Relaxed structures: P63/mmc Ti(0001) on Pnma YScO3(100)

11 cells of Ti(0001) on 2 of YScO3(100), with [5-4-10] along [010]; the film is strained by +5.0% and −0.4% in the plane and −1.9% along its normal. The learned potential PET-MAD placed the film on the substrate, for up to three pairs of terminations. DFT then relaxed up to 6 Å on each side of the interface, with the rest of the substrate held and the rest of the film rigid, and the same atoms of each slab alone.

The strained slab of P63/mmc Ti(0001) alone (Ti55), relaxed in r2SCAN+rVV10:
55
Lattice="0 7.8883 0 -10.8338 0 0 0 0 22.4" pbc="T T F"
Ti -2.366 0.51 6.774
Ti -5.326 1.229 6.772
Ti -8.278 1.947 6.773
Ti -0.399 2.664 6.769
Ti -3.352 3.385 6.771
Ti -6.307 4.098 6.774
Ti -9.265 4.819 6.776
Ti -1.386 5.535 6.772
Ti -4.339 6.249 6.769
Ti -7.291 6.967 6.77
Ti -10.247 7.685 6.77
Ti -8.522 0.202 8.893
Ti -0.643 0.923 8.893
Ti -3.601 1.642 8.891
Ti -6.556 2.356 8.895
Ti -9.511 3.073 8.893
Ti -1.627 3.789 8.893
Ti -4.583 4.509 8.894
Ti -7.54 5.226 8.894
Ti -10.498 5.947 8.895
Ti -2.619 6.658 8.894
Ti -5.568 7.374 8.893
Ti -2.377 0.536 11.199
Ti -5.332 1.254 11.199
Ti -8.286 1.971 11.199
Ti -0.407 2.688 11.199
Ti -3.362 3.405 11.199
Ti -6.317 4.122 11.199
Ti -9.271 4.839 11.199
Ti -1.392 5.556 11.199
Ti -4.347 6.273 11.199
Ti -7.301 6.99 11.199
Ti -10.256 7.708 11.199
Ti -8.512 0.196 13.513
Ti -0.633 0.913 13.513
Ti -3.587 1.63 13.513
Ti -6.542 2.347 13.513
Ti -9.497 3.064 13.513
Ti -1.618 3.781 13.513
Ti -4.572 4.498 13.513
Ti -7.527 5.215 13.513
Ti -10.482 5.933 13.513
Ti -2.603 6.65 13.513
Ti -5.557 7.367 13.513
Ti -2.334 0.498 15.649
Ti -5.289 1.215 15.649
Ti -8.243 1.932 15.649
Ti -0.364 2.649 15.649
Ti -3.319 3.366 15.649
Ti -6.274 4.083 15.649
Ti -9.228 4.801 15.649
Ti -1.349 5.518 15.649
Ti -4.304 6.235 15.649
Ti -7.258 6.952 15.649
Ti -10.213 7.669 15.649
